Relaxed structures from a DFT study of CH3C(CH3)NCCHN adsorbed on Al/Co-terminated CoAl(110)

They can include metastable forms and reference structures, such as a clean host or a free molecule. Learned potentials proposed many of the starting structures, and made any amorphous part.

A slab (Al32C5Co32H7N2), relaxed in rev-vdW-DF2 with the first 32 atoms held:
78
Lattice="9.8332 0 0 -3.2777 9.2708 0 0 0 25" pbc="T T F"
Al 0 0 6
Co 2.458 0 6
Al 4.917 0 6
Co 7.375 0 6
Co -0.819 2.318 6
Al 1.639 2.318 6
Co 4.097 2.318 6
Al 6.555 2.318 6
Al -1.639 4.635 6
Co 0.819 4.635 6
Al 3.278 4.635 6
Co 5.736 4.635 6
Co -2.458 6.953 6
Al 0 6.953 6
Co 2.458 6.953 6
Al 4.917 6.953 6
Co 0.819 1.159 8.007
Al 3.278 1.159 8.007
Co 5.736 1.159 8.007
Al 8.194 1.159 8.007
Al 0 3.477 8.007
Co 2.458 3.477 8.007
Al 4.917 3.477 8.007
Co 7.375 3.477 8.007
Co -0.819 5.794 8.007
Al 1.639 5.794 8.007
Co 4.097 5.794 8.007
Al 6.555 5.794 8.007
Al -1.639 8.112 8.007
Co 0.819 8.112 8.007
Al 3.278 8.112 8.007
Co 5.736 8.112 8.007
Al 0.017 0.012 10.047
Co 2.453 0.005 10.007
Co -0.796 2.324 10.024
Al 1.634 2.311 9.999
Co 4.097 2.317 9.994
Al 6.569 2.3 9.989
Co 0.828 4.627 10.029
Al 3.283 4.64 10.038
Co 5.721 4.64 9.995
Al 8.184 4.644 9.99
Co 2.47 6.919 10.033
Al 4.921 6.942 10.048
Al -0.005 6.956 9.993
Co 7.365 6.969 9.994
Al 1.661 9.258 9.998
Co 4.125 9.253 9.999
Co 5.822 1.108 11.928
Co 7.371 3.443 11.895
Co -0.865 5.834 11.899
Co 0.858 8.088 11.908
Co 2.604 3.356 11.976
Co 5.769 8.112 11.969
Al 3.437 1.067 12.099
Co 0.999 1.207 12.077
Al 8.245 1.157 12.114
Al 5.022 3.374 12.08
Al -0.138 3.578 12.136
Co 4.167 5.684 12.113
Al 6.579 5.759 12.091
Al -1.598 8.128 12.143
Al 3.297 8.069 12.101
Al 1.511 5.815 12.17
N 1.144 2.747 13.224
C 2.455 4.716 13.568
C 2.165 3.35 13.925
N 3.629 5.394 13.954
H 5.433 7.183 14.57
H 2.743 2.782 14.669
C 4.007 5.692 15.161
H 6.149 5.751 15.329
C 5.285 6.437 15.371
H 2.195 4.947 16.081
H 5.299 6.938 16.349
C 3.184 5.33 16.36
H 3.699 4.568 16.969
H 3.059 6.215 17.004

A slab (Al32C5Co32H7N2), relaxed in rev-vdW-DF2 with the first 32 atoms held:
78
Lattice="9.8332 0 0 -3.2777 9.2708 0 0 0 25" pbc="T T F"
Al 0 0 6
Co 2.458 0 6
Al 4.917 0 6
Co 7.375 0 6
Co -0.819 2.318 6
Al 1.639 2.318 6
Co 4.097 2.318 6
Al 6.555 2.318 6
Al -1.639 4.635 6
Co 0.819 4.635 6
Al 3.278 4.635 6
Co 5.736 4.635 6
Co -2.458 6.953 6
Al 0 6.953 6
Co 2.458 6.953 6
Al 4.917 6.953 6
Co 0.819 1.159 8.007
Al 3.278 1.159 8.007
Co 5.736 1.159 8.007
Al 8.194 1.159 8.007
Al 0 3.477 8.007
Co 2.458 3.477 8.007
Al 4.917 3.477 8.007
Co 7.375 3.477 8.007
Co -0.819 5.794 8.007
Al 1.639 5.794 8.007
Co 4.097 5.794 8.007
Al 6.555 5.794 8.007
Al -1.639 8.112 8.007
Co 0.819 8.112 8.007
Al 3.278 8.112 8.007
Co 5.736 8.112 8.007
Co 2.451 0.012 10.002
Al 4.916 0.004 9.972
Co -0.814 2.317 9.992
Al 1.634 2.316 10.032
Co 4.08 2.324 10.034
Al 6.561 2.316 10.014
Al -1.637 4.634 9.978
Co 0.847 4.637 10.046
Al 3.294 4.645 10.011
Co 5.732 4.639 10.007
Co 2.453 6.94 10.027
Al 4.915 6.948 10.032
Al -0.017 6.959 10.018
Co 7.363 6.955 10
Co 4.106 9.265 9.986
Al 6.553 9.265 9.999
Co 5.796 1.044 11.894
Co 0.78 1.121 11.923
Co 7.428 3.511 11.915
Co -0.908 5.758 11.911
Co 5.757 8.134 11.946
Co 0.831 8.202 11.894
Co 2.45 3.562 12.004
Co 4.054 5.697 12.044
Al 8.193 1.176 12.143
Al 5.059 3.426 12.119
Al 0.001 3.474 12.128
Al -1.623 8.095 12.138
Al 3.324 8.061 12.092
Al 3.251 1.141 12.21
Al 6.504 5.798 12.165
Al 1.46 5.913 12.217
N 3.732 2.667 13.28
C 3.108 4.952 13.552
C 2.98 3.583 13.963
N 2.135 5.836 14.095
H 2.277 3.276 14.75
H 0.268 7.367 14.84
C 2.092 6.324 15.29
C 1.012 7.293 15.644
H 4.025 5.547 15.845
H 1.449 8.293 15.815
C 3.145 6.014 16.308
H 0.516 6.995 16.582
H 3.449 6.937 16.826
H 2.752 5.331 17.08

A slab (Al32C5Co32H7N2), relaxed in rev-vdW-DF2 with the first 32 atoms held:
78
Lattice="9.8332 0 0 -3.2777 9.2708 0 0 0 25" pbc="T T F"
Al 0 0 6
Co 2.458 0 6
Al 4.917 0 6
Co 7.375 0 6
Co -0.819 2.318 6
Al 1.639 2.318 6
Co 4.097 2.318 6
Al 6.555 2.318 6
Al -1.639 4.635 6
Co 0.819 4.635 6
Al 3.278 4.635 6
Co 5.736 4.635 6
Co -2.458 6.953 6
Al 0 6.953 6
Co 2.458 6.953 6
Al 4.917 6.953 6
Co 0.819 1.159 8.007
Al 3.278 1.159 8.007
Co 5.736 1.159 8.007
Al 8.194 1.159 8.007
Al 0 3.477 8.007
Co 2.458 3.477 8.007
Al 4.917 3.477 8.007
Co 7.375 3.477 8.007
Co -0.819 5.794 8.007
Al 1.639 5.794 8.007
Co 4.097 5.794 8.007
Al 6.555 5.794 8.007
Al -1.639 8.112 8.007
Co 0.819 8.112 8.007
Al 3.278 8.112 8.007
Co 5.736 8.112 8.007
Co 7.324 0.012 10.047
Co -0.819 2.325 9.996
Co 4.096 2.327 10.029
Al 6.558 2.329 10.033
Al -1.624 4.643 9.994
Co 0.851 4.618 10.021
Al 3.29 4.632 10.027
Co 5.748 4.648 9.995
Al 0.004 6.94 10.012
Co -2.451 6.953 9.989
Co 2.47 6.967 10.025
Al 4.931 6.972 10.009
Co -0.841 9.242 9.973
Al 1.613 9.263 9.996
Al 6.53 9.266 9.968
Al 1.638 2.325 10.058
Co 0.691 1.072 11.906
Co 7.448 3.543 11.929
Co -0.814 5.767 11.931
Co 4.112 5.845 11.904
Co 5.774 8.173 11.929
Al 3.04 1.064 11.988
Co 5.631 1.145 11.999
Co 0.845 8.133 12.001
Al 8.139 1.197 12.119
Al 0.046 3.452 12.137
Co 2.522 3.57 12.144
Al 5.051 3.577 12.1
Al 1.621 5.818 12.067
Al 6.57 5.854 12.137
Al -1.629 8.057 12.155
Al 3.426 8.065 12.279
N 2.075 8.893 13.305
C 4.17 1.642 13.438
N 3.949 3.057 13.604
C 5.215 0.837 13.956
C 2.837 3.578 14.246
H 3.728 5.571 14.236
H 1.84 1.679 14.64
H 5.907 1.113 14.762
C 3.039 4.954 14.844
H 2.086 5.494 14.953
C 2.009 2.657 15.11
H 1.034 3.118 15.321
H 3.485 4.849 15.853
H 2.52 2.497 16.079

A slab (Al32C5Co32H7N2), relaxed in rev-vdW-DF2 with the first 32 atoms held:
78
Lattice="9.8332 0 0 -3.2777 9.2708 0 0 0 25" pbc="T T F"
Al 0 0 6
Co 2.458 0 6
Al 4.917 0 6
Co 7.375 0 6
Co -0.819 2.318 6
Al 1.639 2.318 6
Co 4.097 2.318 6
Al 6.555 2.318 6
Al -1.639 4.635 6
Co 0.819 4.635 6
Al 3.278 4.635 6
Co 5.736 4.635 6
Co -2.458 6.953 6
Al 0 6.953 6
Co 2.458 6.953 6
Al 4.917 6.953 6
Co 0.819 1.159 8.007
Al 3.278 1.159 8.007
Co 5.736 1.159 8.007
Al 8.194 1.159 8.007
Al 0 3.477 8.007
Co 2.458 3.477 8.007
Al 4.917 3.477 8.007
Co 7.375 3.477 8.007
Co -0.819 5.794 8.007
Al 1.639 5.794 8.007
Co 4.097 5.794 8.007
Al 6.555 5.794 8.007
Al -1.639 8.112 8.007
Co 0.819 8.112 8.007
Al 3.278 8.112 8.007
Co 5.736 8.112 8.007
Co 7.372 0.005 9.993
Al 9.831 0.001 9.978
Co -0.827 2.345 10.046
Al 1.65 2.304 10.018
Co 4.111 2.315 10.003
Al 6.555 2.312 10.033
Co 0.809 4.626 10.027
Al 3.282 4.637 9.972
Co 5.747 4.621 10.035
Al -1.635 4.654 10.011
Co -2.453 6.951 10.007
Al -0.004 6.951 10.032
Co 2.45 6.96 9.986
Al 4.913 6.957 10.014
Co -0.814 9.26 10
Al 1.634 9.267 9.999
Co 0.816 1.063 11.911
Co 5.714 1.109 11.924
Co 2.54 3.518 11.894
Co 3.97 5.812 11.894
Co 0.833 8.139 11.946
Co 5.751 8.173 11.915
Co 7.46 3.498 12.005
Co -0.895 5.722 12.043
Al 3.257 1.168 12.138
Al 8.192 1.159 12.128
Al 1.576 5.821 12.091
Al 6.46 5.912 12.12
Al 3.294 8.117 12.143
Al 0.172 3.347 12.216
Al 4.911 3.446 12.211
Al -1.618 8.065 12.165
N 6.19 4.408 13.282
C -1.28 4.584 13.552
C 7.306 4.006 13.964
N -0.123 3.96 14.094
H 1.938 2.7 14.843
H 7.252 3.241 14.752
C 0.358 4.088 15.287
C 1.63 3.391 15.639
H 2.434 4.135 15.789
H -1 5.67 15.836
C -0.278 4.986 16.302
H 1.521 2.841 16.587
H 0.497 5.57 16.823
H -0.803 4.396 17.072

A slab (Al32C5Co32H7N2), relaxed in rev-vdW-DF2 with the first 32 atoms held:
78
Lattice="9.8332 0 0 -3.2777 9.2708 0 0 0 25" pbc="T T F"
Al 0 0 6
Co 2.458 0 6
Al 4.917 0 6
Co 7.375 0 6
Co -0.819 2.318 6
Al 1.639 2.318 6
Co 4.097 2.318 6
Al 6.555 2.318 6
Al -1.639 4.635 6
Co 0.819 4.635 6
Al 3.278 4.635 6
Co 5.736 4.635 6
Co -2.458 6.953 6
Al 0 6.953 6
Co 2.458 6.953 6
Al 4.917 6.953 6
Co 0.819 1.159 8.007
Al 3.278 1.159 8.007
Co 5.736 1.159 8.007
Al 8.194 1.159 8.007
Al 0 3.477 8.007
Co 2.458 3.477 8.007
Al 4.917 3.477 8.007
Co 7.375 3.477 8.007
Co -0.819 5.794 8.007
Al 1.639 5.794 8.007
Co 4.097 5.794 8.007
Al 6.555 5.794 8.007
Al -1.639 8.112 8.007
Co 0.819 8.112 8.007
Al 3.278 8.112 8.007
Co 5.736 8.112 8.007
Al 0.007 0.004 10.011
Al 4.919 0.003 10.041
Al 1.642 2.316 9.982
Co 4.13 2.319 10.042
Al 6.571 2.32 10.004
Co 9.01 2.323 10.019
Co 0.806 4.636 9.997
Al 3.255 4.638 10.005
Co 5.724 4.621 10.017
Al 8.19 4.638 10.012
Co -2.451 6.949 9.982
Al -0.003 6.95 10.004
Co 2.45 6.964 10.006
Al 4.916 6.953 9.973
Co -0.812 9.269 9.989
Co 7.365 0 10.077
Co 0.874 1.186 11.917
Co 2.38 3.445 11.916
Co -0.824 5.801 11.938
Co 4.091 5.852 11.881
Co 5.774 8.038 11.886
Co 0.785 8.083 11.93
Co 5.778 1.221 12.032
Co 7.38 3.423 11.987
Al 3.284 1.156 12.107
Al 1.633 5.771 12.122
Al 6.562 5.771 12.088
Al -1.645 8.121 12.126
Al 8.34 1.118 12.202
Al -0.028 3.478 12.161
Al 4.711 3.627 12.198
Al 3.246 8.073 12.229
N 6.054 2.866 13.238
C 6.994 0.749 13.669
C 6.026 1.726 13.995
N 3.605 8.677 14.106
H 5.23 1.58 14.739
H 3.555 6.201 14.652
C 3.771 8.238 15.313
C 3.668 6.775 15.584
H 7.805 0.835 16.073
H 4.566 6.421 16.115
H 2.804 6.562 16.236
C 4.101 9.163 16.444
H 6.473 0.136 17.025
H 4.807 8.683 17.136
